Relaxed point defects in K4Ge3Si20 (Pm-3n)

Each is one defect in a periodic cell, named by the atoms that it adds and removes. Nearby atoms may have rearranged, and its site needn't be the most stable one. Unless it was free, the lattice is the bulk crystal's, which may come from another functional.

P in place of one K atom (Ge6K7PSi40), relaxed in r2SCAN:
54
Lattice="10.358 0 0 0 10.358 0 0 0 10.358" pbc="T T T"
P 0 0 0
Si 3.087 1.2 0
Si 7.271 1.2 0
Ge 5.179 2.545 0
K 2.568 5.179 0
K 7.79 5.179 0
Ge 5.179 7.813 0
Si 3.087 9.158 0
Si 7.271 9.158 0
Si 0 3.087 1.2
Si 0 7.271 1.2
Si 1.894 1.894 1.894
Si 8.464 1.894 1.894
Si 1.894 8.464 1.894
Si 8.464 8.464 1.894
Si 5.179 3.952 2.024
Si 5.179 6.406 2.024
Ge 0 5.179 2.545
K 5.179 0 2.568
Si 1.2 0 3.087
Si 9.158 0 3.087
Si 3.254 3.254 3.254
Si 7.104 3.254 3.254
Si 3.254 7.104 3.254
Si 7.104 7.104 3.254
Si 2.024 5.179 3.952
Si 8.334 5.179 3.952
Ge 2.545 0 5.179
Ge 7.813 0 5.179
Si 3.952 2.024 5.179
Si 6.406 2.024 5.179
K 0 2.568 5.179
K 5.179 5.179 5.179
K 0 7.79 5.179
Si 3.952 8.334 5.179
Si 6.406 8.334 5.179
Si 2.024 5.179 6.406
Si 8.334 5.179 6.406
Si 3.254 3.254 7.104
Si 7.104 3.254 7.104
Si 3.254 7.104 7.104
Si 7.104 7.104 7.104
Si 1.2 0 7.271
Si 9.158 0 7.271
K 5.179 0 7.79
Ge 0 5.179 7.813
Si 5.179 3.952 8.334
Si 5.179 6.406 8.334
Si 1.894 1.894 8.464
Si 8.464 1.894 8.464
Si 1.894 8.464 8.464
Si 8.464 8.464 8.464
Si 0 3.087 9.158
Si 0 7.271 9.158

P in place of one Ge atom (Ge5K8PSi40), relaxed in r2SCAN:
54
Lattice="10.358 0 0 0 10.358 0 0 0 10.358" pbc="T T T"
K -0.001 0 0
Si 3.135 1.208 0
Si 7.233 1.211 0
Ge 5.183 2.588 0
K 2.59 5.179 0
K 7.769 5.179 0
Ge 5.183 7.77 0
Si 7.233 9.147 0
Si 3.135 9.15 0
Si 0.01 3.134 1.215
Si 0.01 7.224 1.215
Si 1.916 1.896 1.933
Si 8.447 1.917 1.917
Si 8.447 8.441 1.917
Si 1.916 8.462 1.933
Si 5.169 3.964 2.045
Si 5.169 6.394 2.045
K 5.193 0 2.576
Ge 10.354 5.179 2.591
Si 9.152 0 3.135
Si 1.213 0 3.188
Si 3.263 3.246 3.283
Si 7.09 3.262 3.262
Si 3.263 7.112 3.283
Si 7.09 7.096 3.262
Si 2.044 5.179 3.971
Si 8.304 5.179 3.968
P 2.59 0 5.179
Ge 7.769 0 5.179
Si 3.966 1.991 5.179
Si 6.385 2.044 5.179
K 10.344 2.603 5.179
K 5.18 5.179 5.179
K 10.344 7.755 5.179
Si 6.385 8.314 5.179
Si 3.966 8.367 5.179
Si 2.044 5.179 6.387
Si 8.304 5.179 6.39
Si 3.263 3.246 7.075
Si 7.09 3.262 7.096
Si 3.263 7.112 7.075
Si 7.09 7.096 7.096
Si 1.213 0 7.17
Si 9.152 0 7.223
K 5.193 0 7.782
Ge 10.354 5.179 7.767
Si 5.169 3.964 8.313
Si 5.169 6.394 8.313
Si 1.916 1.896 8.425
Si 8.447 1.917 8.441
Si 8.447 8.441 8.441
Si 1.916 8.462 8.425
Si 0.01 3.134 9.143
Si 0.01 7.224 9.143

P in place of one Si atom (Ge6K8PSi39), relaxed in r2SCAN:
54
Lattice="10.358 0 0 0 10.358 0 0 0 10.358" pbc="T T T"
Si 3.147 9.146 0.002
Si 7.211 9.146 0.002
K 2.51 5.143 0.066
K 7.848 5.143 0.066
P 0 3.025 1.049
Si 0 7.246 1.291
Si 1.887 1.927 1.866
Si 8.471 1.927 1.866
Si 1.929 8.459 1.916
Si 8.429 8.459 1.916
Si 5.179 3.976 2.037
Si 5.179 6.402 2.039
K 5.179 10.354 2.584
Ge 0 5.327 2.753
Si 1.209 0.021 3.12
Si 9.149 0.021 3.12
Si 3.228 3.289 3.24
Si 7.13 3.289 3.24
Si 3.275 7.113 3.265
Si 7.083 7.113 3.265
Si 2.03 5.223 4.013
Si 8.328 5.223 4.013
Si 3.962 2.05 5.146
Si 6.396 2.05 5.146
Ge 2.588 0.01 5.165
Ge 7.77 0.01 5.165
K 0 2.607 5.157
K 5.179 5.183 5.165
K 0 7.802 5.237
Si 3.969 8.326 5.184
Si 6.389 8.326 5.184
Si 2.048 5.178 6.425
Si 8.31 5.178 6.425
Si 3.278 3.261 7.08
Si 7.08 3.261 7.08
Si 3.27 7.093 7.103
Si 7.088 7.093 7.103
Si 1.214 10.327 7.208
Si 9.144 10.327 7.208
K 5.179 0.007 7.763
Ge 0 5.141 7.805
Si 5.179 3.98 8.316
Si 5.179 6.387 8.325
Si 1.944 1.879 8.404
Si 8.414 1.879 8.404
Si 1.911 8.42 8.456
Si 8.447 8.42 8.456
Si 0 3.023 9.08
Si 0 7.192 9.196
Si 3.149 1.212 10.346
Si 7.209 1.212 10.346
K 0 10.313 10.332
Ge 5.179 2.609 10.356
Ge 5.179 7.764 10.354
